Relaxed surfaces of Zr6Pd16Si7 (Fm-3m)

Miller indices refer to the conventional cell with roughly a = 12.2 Å. A slab's termination, or an adsorbate's site, needn't be the most stable one. Unless it was free, the lattice is the bulk crystal's, which may come from another functional.

A (110) slab (48 Pd, 21 Si and 18 Zr atoms), relaxed in r2SCAN with the first 29 atoms held:
87
Lattice="8.6024 0 0 0 12.1656 0 0 0 26.4184" pbc="T T F"
Si 0 0 11.801
Si 4.301 0 11.801
Pd 2.305 1.411 11.801
Pd 6.297 1.411 11.801
Zr 4.301 3.592 11.801
Pd 1.485 4.092 11.801
Pd 7.117 4.092 11.801
Si 0 6.083 11.801
Pd 1.485 8.074 11.801
Pd 7.117 8.074 11.801
Zr 4.301 8.574 11.801
Pd 2.305 10.754 11.801
Pd 6.297 10.754 11.801
Pd 0 1.991 13.286
Pd 0 10.174 13.286
Zr 2.54 6.083 13.563
Zr 6.063 6.083 13.563
Pd 4.301 1.411 13.797
Pd 4.301 10.754 13.797
Si 2.151 3.041 13.952
Si 6.452 3.041 13.952
Si 2.151 9.124 13.952
Si 6.452 9.124 13.952
Pd 0 4.671 14.106
Pd 0 7.494 14.106
Zr 1.761 0 14.341
Zr 6.841 0 14.341
Pd 4.301 4.092 14.617
Pd 4.301 8.074 14.617
Si 0 6.083 7.44
Pd 2.734 1.953 7.539
Pd 5.869 1.953 7.539
Pd 2.734 10.213 7.539
Pd 5.869 10.213 7.539
Zr 0 2.613 7.635
Pd 2.019 4.707 7.578
Pd 6.583 4.707 7.578
Si 4.301 6.083 7.56
Pd 2.019 7.459 7.578
Pd 6.583 7.459 7.578
Zr 0 9.552 7.635
Si 4.301 0 7.658
Pd 4.301 4.07 8.942
Pd 4.301 8.095 8.942
Zr 1.75 0 9.245
Zr 6.852 0 9.245
Pd 0 4.693 9.511
Pd 0 7.472 9.511
Si 2.191 3.053 9.653
Si 6.411 3.053 9.653
Si 2.191 9.113 9.653
Si 6.411 9.113 9.653
Pd 4.301 1.403 9.835
Pd 4.301 10.762 9.835
Zr 2.537 6.083 10.042
Zr 6.065 6.083 10.042
Pd 0 2.015 10.291
Pd 0 10.15 10.291
Pd 2.819 1.999 16.089
Pd 5.783 1.999 16.089
Zr 0 2.463 16.102
Pd 2.006 4.667 16.097
Pd 6.596 4.667 16.097
Si 4.301 6.083 16.112
Pd 2.006 7.499 16.097
Pd 6.596 7.499 16.097
Zr 0 9.702 16.102
Pd 2.819 10.167 16.089
Pd 5.783 10.167 16.089
Si 4.301 0 16.155
Si 0 6.083 16.187
Pd 4.301 4.123 17.734
Pd 4.301 8.043 17.734
Zr 1.832 0 17.853
Zr 6.771 0 17.853
Si 2.127 3.041 18.231
Si 6.475 3.041 18.231
Pd 0 4.601 18.153
Pd 0 7.565 18.153
Si 2.127 9.124 18.231
Si 6.475 9.124 18.231
Pd 4.301 1.383 18.37
Zr 2.383 6.083 18.404
Zr 6.219 6.083 18.404
Pd 4.301 10.783 18.37
Pd 0 1.893 18.799
Pd 0 10.273 18.799

A (111) slab (32 Pd, 14 Si and 12 Zr atoms), relaxed in r2SCAN with the first 22 atoms held:
58
Lattice="8.6024 0 0 -4.3012 7.4499 0 0 0 27.7887" pbc="T T F"
Si 4.301 0 11.827
Si -2.151 3.725 11.827
Si 2.151 3.725 11.827
Pd 4.301 2.483 12.894
Pd 0 3.252 12.976
Pd -1.485 5.824 12.976
Pd 1.485 5.824 12.976
Zr 1.761 1.017 13.265
Zr 6.841 1.017 13.265
Zr 4.301 5.416 13.265
Pd 4.301 0.178 14.524
Pd 2.305 3.636 14.524
Pd 6.297 3.636 14.524
Pd 0 0 15.276
Si 0 2.483 15.339
Si 4.301 2.483 15.339
Si -2.151 6.208 15.339
Si 2.151 6.208 15.339
Pd 0 4.967 15.402
Pd 2.305 1.331 16.154
Pd 6.297 1.331 16.154
Pd 4.301 4.788 16.154
Pd 0 2.578 7.723
Pd -2.069 6.161 7.723
Pd 2.069 6.161 7.723
Pd 4.301 2.483 8.167
Si 2.164 1.249 8.349
Si 6.438 1.249 8.349
Si 0 4.967 8.279
Si 4.301 4.951 8.349
Pd 0 0 8.427
Pd -2.035 3.792 9.118
Pd 2.035 3.792 9.118
Pd 0 7.316 9.118
Zr 0 2.045 10.4
Zr -2.53 6.427 10.4
Zr 2.53 6.427 10.4
Pd 2.817 1.627 10.693
Pd 5.785 1.627 10.693
Pd 4.301 4.197 10.693
Pd 0 4.967 10.718
Zr -1.787 3.935 17.419
Zr 1.787 3.935 17.419
Zr 0 7.03 17.419
Pd 0 1.716 17.686
Pd -2.815 6.592 17.686
Pd 2.815 6.592 17.686
Pd 4.301 2.483 17.793
Si 2.114 1.22 18.963
Si 6.489 1.22 18.963
Si 4.301 5.009 18.963
Pd 0 0 19.946
Pd 4.301 0.715 19.986
Pd 2.77 3.368 19.986
Pd 5.833 3.368 19.986
Zr 0 2.923 20.12
Zr -1.77 5.988 20.12
Zr 1.77 5.988 20.12

A (100) slab (32 Pd, 14 Si and 12 Zr atoms), relaxed in r2SCAN with the first 22 atoms held:
58
Lattice="8.6024 0 0 0 8.6024 0 0 0 26.6152" pbc="T T F"
Pd 4.301 2.305 11.953
Pd 2.305 4.301 11.953
Pd 6.297 4.301 11.953
Pd 4.301 6.297 11.953
Pd 2.816 0 12.533
Pd 5.786 0 12.533
Pd 0 2.816 12.533
Pd 0 5.786 12.533
Zr 0 0 13.032
Si 2.151 2.151 13.583
Si 6.452 2.151 13.583
Si 2.151 6.452 13.583
Si 6.452 6.452 13.583
Zr 4.301 4.301 14.133
Pd 4.301 1.485 14.633
Pd 1.485 4.301 14.633
Pd 7.117 4.301 14.633
Pd 4.301 7.117 14.633
Pd 1.996 0 15.213
Pd 6.606 0 15.213
Pd 0 1.996 15.213
Pd 0 6.606 15.213
Si 2.145 2.145 7.832
Si 6.457 2.145 7.832
Si 2.145 6.457 7.832
Si 6.457 6.457 7.832
Zr 0 0 8.128
Pd 2.821 0 8.477
Pd 5.782 0 8.477
Pd 0 2.821 8.477
Pd 0 5.782 8.477
Pd 4.301 2.29 9.085
Pd 2.29 4.301 9.085
Pd 6.312 4.301 9.085
Pd 4.301 6.312 9.085
Si 4.301 0 10.495
Si 0 4.301 10.495
Si 4.301 4.301 10.472
Zr 1.767 1.767 10.629
Zr 6.835 1.767 10.629
Zr 1.767 6.835 10.629
Zr 6.835 6.835 10.629
Si 4.301 0 16.645
Zr 2.521 2.521 16.619
Zr 6.082 2.521 16.619
Si 0 4.301 16.645
Zr 2.521 6.082 16.619
Zr 6.082 6.082 16.619
Si 0 0 16.737
Pd 2.109 0 17.979
Pd 6.493 0 17.979
Pd 0 2.109 17.979
Pd 0 6.493 17.979
Pd 4.301 1.642 18.553
Pd 1.642 4.301 18.553
Pd 6.96 4.301 18.553
Pd 4.301 6.96 18.553
Zr 4.301 4.301 18.779

A (331) slab (64 Pd, 28 Si and 24 Zr atoms), relaxed in r2SCAN with the first 49 atoms held:
116
Lattice="8.6024 0 0 4.3012 18.7484 0 0 0 27.3763" pbc="T T F"
Pd 1.996 6.52 11.503
Pd 6.606 6.52 11.503
Zr 6.841 14.219 11.498
Zr 10.364 14.219 11.498
Pd 4.301 15.717 11.704
Zr 8.602 4.398 12.004
Pd 2.816 3.912 12.118
Pd 5.786 3.912 12.118
Pd 8.602 16.399 12.068
Pd 4.301 10.173 12.168
Pd 4.301 12.97 12.352
Si 4.301 1.974 12.575
Si 6.452 11.348 12.575
Si 10.753 11.348 12.575
Pd 8.602 9.726 12.799
Pd 2.816 0.035 13.032
Pd 5.786 0.035 13.032
Pd 8.602 12.523 12.982
Pd 4.301 6.297 13.082
Zr 4.301 18.297 13.147
Pd 8.602 6.978 13.446
Pd 6.297 16.175 13.647
Pd 10.908 16.175 13.647
Zr 2.54 8.477 13.652
Zr 6.063 8.477 13.652
Si 2.151 5.427 13.971
Si 6.452 5.427 13.971
Si 4.301 14.801 13.971
Si 8.602 14.801 13.971
Zr 1.761 2.378 14.289
Zr 6.841 2.378 14.289
Pd 6.297 13.428 14.294
Pd 10.908 13.428 14.294
Pd 4.301 3.876 14.495
Zr 4.301 11.305 14.795
Pd 8.602 4.558 14.859
Pd 7.117 10.819 14.909
Pd 10.088 10.819 14.909
Pd 8.602 17.08 14.959
Pd 4.301 1.129 15.143
Si 8.602 8.881 15.366
Si 6.452 18.255 15.366
Si 10.753 18.255 15.366
Pd 4.301 16.633 15.59
Pd 8.602 0.681 15.773
Pd 7.117 6.943 15.823
Pd 10.088 6.943 15.823
Zr 4.301 6.456 15.937
Pd 8.602 13.204 15.873
Pd 8.602 11.348 7.633
Pd 4.301 12.138 7.953
Zr 6.841 13.329 8.273
Zr 10.364 13.329 8.273
Si 6.492 10.299 8.408
Si 10.713 10.299 8.408
Pd 8.602 8.845 8.826
Zr 2.401 7.345 8.931
Zr 6.202 7.345 8.931
Pd 4.301 9.466 9.123
Pd 5.849 15.72 9.358
Pd 11.356 15.72 9.358
Zr 8.602 16.253 9.374
Pd 8.602 3.197 9.521
Pd 8.602 5.989 9.511
Si 4.301 13.827 9.729
Si 2.112 4.458 9.802
Si 6.49 4.458 9.802
Pd 4.301 2.685 10.094
Pd 4.301 5.565 10.052
Pd 2.818 11.842 10.273
Pd 5.784 11.842 10.273
Pd 4.301 18.165 10.299
Zr 8.602 11.367 10.389
Pd 8.602 18.72 10.537
Zr 1.819 1.562 10.862
Zr 6.783 1.562 10.862
Pd 6.583 9.252 10.858
Pd 10.622 9.252 10.858
Si 8.602 7.873 11.094
Si 6.456 17.341 11.133
Si 10.749 17.341 11.133
Si 4.301 7.878 11.172
Pd 4.301 13.887 16.204
Pd 2.258 4.294 16.455
Pd 6.345 4.294 16.455
Zr 6.852 15.393 16.46
Zr 10.353 15.393 16.46
Si 4.301 2.945 16.825
Si 8.602 2.972 16.752
Si 6.406 12.343 16.754
Si 10.799 12.343 16.754
Pd 2.282 1.566 16.993
Pd 6.32 1.566 16.993
Zr 2.523 9.297 17.087
Zr 6.08 9.297 17.087
Pd 8.602 10.738 17.243
Zr 8.602 18.208 17.438
Pd 4.301 11.523 17.712
Pd 5.864 17.688 17.678
Pd 11.341 17.688 17.678
Pd 8.602 5.201 17.818
Pd 8.602 7.975 17.941
Si 4.301 15.774 18.005
Si 2.136 6.417 18.132
Si 6.466 6.417 18.132
Pd 4.301 4.948 18.203
Pd 4.301 7.588 18.508
Zr 8.602 13.303 18.572
Pd 5.859 13.919 18.57
Pd 11.346 13.919 18.57
Pd 6.643 11.291 19.132
Pd 10.562 11.291 19.132
Si 4.301 9.854 19.472
Si 8.602 9.865 19.515
Pd 2.083 8.608 19.665
Pd 6.519 8.608 19.665

A (311) slab (48 Pd, 21 Si and 18 Zr atoms), relaxed in r2SCAN with the first 34 atoms held:
87
Lattice="8.6024 0 0 -4.3012 14.2654 0 0 0 27.2049" pbc="T T F"
Pd 4.301 2.687 11.475
Si 4.301 0 11.768
Si -2.151 7.133 11.768
Si 2.151 7.133 11.768
Pd 0 11.578 12.062
Pd 2.305 4.492 12.326
Pd 6.297 4.492 12.326
Pd 0 6.083 12.435
Pd 4.301 10.869 12.369
Zr 1.761 1.593 12.519
Zr 6.841 1.593 12.519
Pd 4.301 6.298 13.177
Zr 0 8.843 13.183
Si 0 3.891 13.602
Si 4.301 3.891 13.602
Pd 2.816 8.63 13.635
Pd 5.786 8.63 13.635
Si -2.151 11.023 13.602
Si 2.151 11.023 13.602
Pd -1.485 13.416 13.57
Pd 1.485 13.416 13.57
Pd 4.301 1.483 14.028
Zr 4.301 13.203 14.022
Zr -1.761 6.188 14.685
Zr 1.761 6.188 14.685
Pd 0 1.698 14.77
Pd 0 11.177 14.836
Pd 2.305 3.289 14.879
Pd 6.297 3.289 14.879
Pd 4.301 10.468 15.143
Si 2.151 0.648 15.436
Si 6.452 0.648 15.436
Si 4.301 7.781 15.436
Pd 4.301 5.094 15.73
Pd 4.301 9.665 7.639
Pd 0 9.046 7.844
Si 0 6.665 8.275
Pd -2.108 11.033 8.749
Pd 2.108 11.033 8.749
Pd 4.301 12.812 8.914
Zr -2.43 8.213 8.97
Zr 2.43 8.213 8.97
Pd 0 12.889 9.623
Zr 0 1.117 9.783
Pd -1.523 5.613 9.819
Pd 1.523 5.613 9.819
Si 0 10.442 9.816
Pd 2.725 0.877 9.949
Pd 5.878 0.877 9.949
Si 4.301 10.453 9.907
Si 2.195 3.264 10.064
Si 6.407 3.264 10.064
Zr 4.301 5.391 10.482
Pd 0 7.982 10.462
Zr -2.522 12.689 11.025
Zr 2.522 12.689 11.025
Pd 0 3.489 11.114
Pd 4.301 8.203 11.06
Pd -1.953 9.776 11.258
Pd 1.953 9.776 11.258
Pd -2.35 12.293 15.958
Pd 2.35 12.293 15.958
Pd 0 4.322 16.141
Zr -1.763 9.399 16.097
Zr 1.763 9.399 16.097
Pd 0 13.841 16.148
Zr 4.301 2.405 16.73
Pd 4.301 14.154 16.832
Si 2.19 4.479 17.155
Si 6.412 4.479 17.155
Pd 2.822 6.804 17.3
Pd 5.78 6.804 17.3
Si 0 11.6 17.311
Si 4.301 11.633 17.326
Pd 1.606 2.106 17.381
Pd 6.996 2.106 17.381
Zr 0 6.716 17.565
Pd 4.301 9.158 17.725
Zr -1.884 13.871 18.226
Zr 1.884 13.871 18.226
Pd -2.237 10.974 18.437
Pd 2.237 10.974 18.437
Pd 0 9.378 18.513
Si -2.156 8.483 18.787
Si 2.156 8.483 18.787
Pd 4.301 12.882 19.313
Pd 0 12.404 19.548

A (210) slab (64 Pd, 28 Si and 24 Zr atoms), relaxed in r2SCAN with the first 46 atoms held:
116
Lattice="12.1656 0 0 -6.0828 13.6015 0 0 0 25.945" pbc="T T F"
Zr 6.083 11.374 11
Pd 1.991 2.671 11.223
Pd 10.174 2.671 11.223
Pd 4.671 8.792 11.287
Pd 7.494 8.792 11.287
Pd 4.671 1.894 11.483
Pd 7.494 1.894 11.483
Zr 0 7.047 11.622
Zr 2.491 0 12.114
Si 6.083 0 12.114
Zr 9.675 0 12.114
Si -3.041 6.801 12.114
Si 3.041 6.801 12.114
Pd -1.991 9.051 12.065
Pd 1.991 9.051 12.065
Pd 4.092 4.55 12.163
Pd 8.074 4.55 12.163
Zr 6.083 6.555 12.606
Pd -1.411 11.708 12.745
Pd 1.411 11.708 12.745
Pd -1.411 4.809 12.941
Pd 1.411 4.809 12.941
Pd -4.092 10.93 13.004
Pd 4.092 10.93 13.004
Zr 0 2.228 13.228
Si 3.041 2.72 13.474
Si 9.124 2.72 13.474
Si 0 9.521 13.474
Si 6.083 9.521 13.474
Zr 6.083 3.213 13.72
Pd 4.092 8.112 13.944
Pd 8.074 8.112 13.944
Pd 4.671 0.631 14.007
Pd 7.494 0.631 14.007
Pd -1.411 7.334 14.203
Pd 1.411 7.334 14.203
Zr 6.083 12.488 14.342
Pd 1.991 0.89 14.785
Pd 10.174 0.89 14.785
Si 0 5.441 14.834
Zr 3.592 5.441 14.834
Zr 8.574 5.441 14.834
Si -3.041 12.241 14.834
Si 3.041 12.241 14.834
Pd -1.991 9.991 14.883
Pd 1.991 9.991 14.883
Pd 4.452 7.405 7.593
Pd 7.713 7.405 7.593
Zr 6.083 5.205 8.034
Si 2.947 5.523 8.092
Si 9.218 5.523 8.092
Si 6.083 12.112 8.255
Si 0 12.279 8.283
Zr 0 5.757 8.387
Pd -1.388 3.372 8.586
Pd 1.388 3.372 8.586
Pd -1.935 10.739 8.557
Pd 1.935 10.739 8.557
Pd 4.662 10.122 8.806
Pd 7.504 10.122 8.806
Zr 6.083 1.456 8.993
Pd 4.125 3.58 9.169
Pd 8.041 3.58 9.169
Si 6.083 8.185 9.253
Pd -4.073 12.8 9.328
Pd 4.073 12.8 9.328
Zr -2.473 8.149 9.446
Zr 2.473 8.149 9.446
Si 3.039 1.389 9.454
Si 9.126 1.389 9.454
Zr 0 1.145 9.757
Pd 4.694 6.251 10.116
Pd 7.472 6.251 10.116
Pd -1.445 13.006 10.208
Pd 1.445 13.006 10.208
Pd -2.008 5.462 10.34
Pd 2.008 5.462 10.34
Zr 0 10.395 10.522
Si 0 4.036 10.727
Si 6.083 3.996 10.719
Si -3.058 10.906 10.705
Si 3.058 10.906 10.705
Zr 0 12.005 15.279
Pd -1.412 3.532 15.389
Pd 1.412 3.532 15.389
Pd 4.691 10.287 15.602
Pd 7.475 10.287 15.602
Pd 4.111 2.677 15.834
Pd 8.055 2.677 15.834
Zr 6.083 7.697 15.936
Si 6.083 1.257 16.14
Si 0 1.26 16.241
Si -3.035 8.083 16.235
Si 3.035 8.083 16.235
Zr 0 8.6 16.38
Pd -1.976 13.449 16.691
Pd 1.976 13.449 16.691
Pd -1.448 6.022 16.762
Pd 1.448 6.022 16.762
Zr 6.083 4.338 16.859
Pd -4.687 12.744 16.898
Pd 4.687 12.744 16.898
Si 2.947 4.085 17.429
Si 9.219 4.085 17.429
Zr -2.595 10.84 17.39
Zr 2.595 10.84 17.39
Pd 4.214 6.208 17.512
Pd 7.951 6.208 17.512
Pd 1.914 1.862 17.597
Pd 10.251 1.862 17.597
Si 6.083 10.83 17.591
Zr 0 3.816 17.749
Pd 4.62 8.923 18.01
Pd 7.546 8.923 18.01
Pd -1.816 8.394 18.318
Pd 1.816 8.394 18.318

A (211) slab (80 Pd, 35 Si and 30 Zr atoms), relaxed in r2SCAN with the first 53 atoms held:
145
Lattice="8.6024 0 0 0 21.0714 0 0 0 27.1455" pbc="T T F"
Pd 1.996 9.721 11.314
Pd 6.606 9.721 11.314
Si 2.151 7.024 11.403
Si 6.452 7.024 11.403
Si 2.151 17.56 11.403
Si 6.452 17.56 11.403
Pd 2.305 4.327 11.493
Pd 6.297 4.327 11.493
Zr 2.54 12.609 11.628
Zr 6.063 12.609 11.628
Pd 2.816 19.922 11.788
Pd 5.786 19.922 11.788
Pd 0 5.874 11.877
Zr 0 19.633 12.196
Pd 0 11.351 12.467
Pd 4.301 1.067 12.645
Si 0 3.512 12.645
Si 4.301 3.512 12.645
Pd 4.301 5.957 12.645
Pd 4.301 10.599 12.645
Si 0 14.048 12.645
Pd 4.301 17.496 12.645
Pd 0 16.745 12.824
Zr 0 8.462 13.094
Pd 0 1.15 13.413
Pd 2.816 8.173 13.503
Pd 5.786 8.173 13.503
Zr 2.54 15.486 13.662
Zr 6.063 15.486 13.662
Pd 2.305 2.697 13.797
Pd 6.297 2.697 13.797
Si 2.151 0 13.887
Si 6.452 0 13.887
Si 2.151 10.536 13.887
Si 6.452 10.536 13.887
Pd 1.996 18.374 13.976
Pd 6.606 18.374 13.976
Zr 1.761 5.586 14.111
Zr 6.841 5.586 14.111
Pd 1.485 12.898 14.271
Pd 7.117 12.898 14.271
Pd 4.301 19.922 14.36
Zr 4.301 12.609 14.679
Pd 4.301 4.327 14.95
Pd 0 3.575 15.128
Si 4.301 7.024 15.128
Pd 0 10.473 15.128
Pd 0 15.115 15.128
Si 0 17.56 15.128
Si 4.301 17.56 15.128
Pd 0 20.004 15.128
Pd 4.301 9.721 15.307
Zr 4.301 1.438 15.578
Pd 0 4.179 7.66
Si 4.301 17.607 7.749
Pd 4.301 3.615 7.807
Si 0 7.082 7.848
Pd 0 9.494 7.835
Pd 4.301 10.272 7.805
Pd 4.301 15.171 7.932
Si 0 17.626 7.943
Pd 4.301 20.025 7.892
Zr 0 1.436 8.32
Pd 0 15.172 8.391
Pd 2.734 1.171 8.513
Pd 5.869 1.171 8.513
Pd 2.22 16.85 8.731
Pd 6.382 16.85 8.731
Zr 2.446 8.566 8.817
Zr 6.157 8.566 8.817
Si 2.118 3.518 8.883
Si 6.484 3.518 8.883
Si 2.177 14.119 8.913
Si 6.425 14.119 8.913
Pd 2.01 11.428 9.032
Pd 6.592 11.428 9.032
Zr 1.764 19.64 9.132
Zr 6.838 19.64 9.132
Pd 1.546 5.884 9.255
Pd 7.056 5.884 9.255
Pd 4.301 12.886 9.368
Zr 4.301 5.5 9.792
Pd 4.301 18.278 10.043
Si 0 10.557 10.059
Si 4.301 0.015 10.156
Pd 0 3.432 10.23
Si 4.301 10.595 10.172
Pd 0 13.023 10.154
Pd 0 8.082 10.267
Pd 0 17.619 10.287
Pd 4.301 2.639 10.374
Zr 4.301 15.493 10.605
Pd 4.301 8.182 10.886
Pd 1.493 15.211 11.013
Pd 7.109 15.211 11.013
Zr 1.771 1.413 11.174
Zr 6.832 1.413 11.174
Pd 4.301 15.194 15.929
Pd 1.477 1.161 15.968
Pd 7.125 1.161 15.968
Zr 1.747 8.474 16.094
Zr 6.856 8.474 16.094
Pd 1.989 16.755 16.248
Pd 6.614 16.755 16.248
Si 2.177 3.534 16.345
Si 6.425 3.534 16.345
Si 2.143 14.111 16.331
Si 6.46 14.111 16.331
Pd 2.383 11.359 16.381
Pd 6.22 11.359 16.381
Zr 2.528 19.625 16.574
Zr 6.075 19.625 16.574
Pd 2.853 5.879 16.705
Pd 5.75 5.879 16.705
Pd 0 12.832 16.919
Zr 0 5.554 17.185
Pd 0 18.317 17.541
Pd 4.301 13.023 17.635
Si 0 21.061 17.643
Pd 4.301 8.172 17.665
Si 0 10.436 17.723
Pd 4.301 17.471 17.659
Pd 4.301 3.373 17.754
Pd 0 2.587 17.867
Si 4.301 10.604 17.88
Zr 0 15.506 17.977
Zr 2.428 1.523 18.472
Zr 6.175 1.523 18.472
Pd 0 7.941 18.479
Pd 2.726 15.138 18.531
Pd 5.877 15.138 18.531
Pd 2.143 9.674 18.61
Pd 6.459 9.674 18.61
Si 2.251 7.044 18.714
Si 6.351 7.044 18.714
Pd 1.845 4.363 18.772
Pd 6.757 4.363 18.772
Zr 1.939 12.535 18.795
Zr 6.664 12.535 18.795
Si 2.087 17.495 18.762
Si 6.516 17.495 18.762
Pd 1.655 19.967 19.143
Pd 6.948 19.967 19.143
Pd 4.301 5.869 19.204
Zr 4.301 19.471 19.282
